Relaxed structures: Fd-3m MgSc2S4(110) on Pn-3m Cu2O(110)

1 cell of MgSc2S4(110) on 3 of Cu2O(110), with [1-10] along [1-11]; the film is strained by −2.3% and −2.3% in the plane and +2.1% along its normal. The learned potential PET-MAD placed the film on the substrate, for up to three pairs of terminations. DFT then relaxed up to 6 Å on each side of the interface, with the rest of the substrate held and the rest of the film rigid, and the same atoms of each slab alone.

The strained slab of Fd-3m MgSc2S4(110) alone (10 Mg, 40 S and 20 Sc atoms), relaxed in r2SCAN+rVV10:
70
Lattice="4.2398 5.996 0 -8.4796 5.996 0 0 0 33.6" pbc="T T F"
S 2.188 4.591 7.176
S -3.28 6.92 7.181
Sc -5.215 8.422 7.563
Mg 3.796 5.724 8.75
S -2.093 3.769 8.815
Mg 0.236 4.576 8.766
S -6.41 6.69 8.825
S 0.139 6.968 8.784
Sc -4.049 5.237 8.93
Sc -2.048 7.89 9.163
S -3.981 9.497 9.362
Sc -3.043 2.237 10.632
S -5.166 3.684 10.588
S 1.086 3.611 10.937
S -3.282 6.583 10.854
S 3.173 6.654 10.92
Sc -5.39 8.083 10.972
S 0.133 6.79 12.648
Sc -0.039 2.149 12.742
S -2.156 3.502 12.746
Sc 2.077 5.161 12.718
Mg -2.064 10.287 12.673
Mg -2.052 5.871 12.842
S -6.388 6.706 12.799
S -4.37 9.549 12.779
S 1.079 3.606 14.528
S 3.108 6.664 14.524
Sc 1.032 8.128 14.65
Sc -5.327 8.13 14.656
S -3.253 6.664 14.781
S -1.039 9.601 14.777
S -2.263 3.564 16.571
Mg 0.004 4.355 16.572
Sc -4.264 5.131 16.572
Mg 4.176 5.914 16.573
S -6.27 6.695 16.571
S -0.001 6.754 16.571
Sc -2.146 8.136 16.572
S -4.295 9.512 16.571
S -3.252 6.664 18.361
S -1.041 9.602 18.366
Sc -5.328 8.128 18.487
Sc 1.033 8.13 18.493
S 1.081 3.606 18.614
S 3.106 6.664 18.618
Sc -0.026 2.139 20.409
S -2.175 3.516 20.409
Sc 2.096 5.131 20.409
Mg -2.184 5.914 20.41
S 0.089 6.695 20.409
S -6.361 6.754 20.409
S -4.383 9.56 20.408
Mg -2.116 10.351 20.409
S 1.055 3.62 22.227
S 3.091 6.68 22.162
Sc -5.393 8.172 22.265
S -3.294 6.693 22.377
Sc 1.018 8.141 22.415
S -1.063 9.613 22.544
Mg -4.287 11.889 24.044
Sc -4.045 5.162 24.155
S -6.278 6.579 24.187
Sc -2.101 7.912 24.154
S -4.18 9.543 24.178
S -2.241 3.563 24.253
S 0.008 6.746 24.252
Mg 0.049 4.33 24.506
Sc -5.419 8.2 25.816
S -3.351 6.734 26.015
S 1.236 3.509 26.409
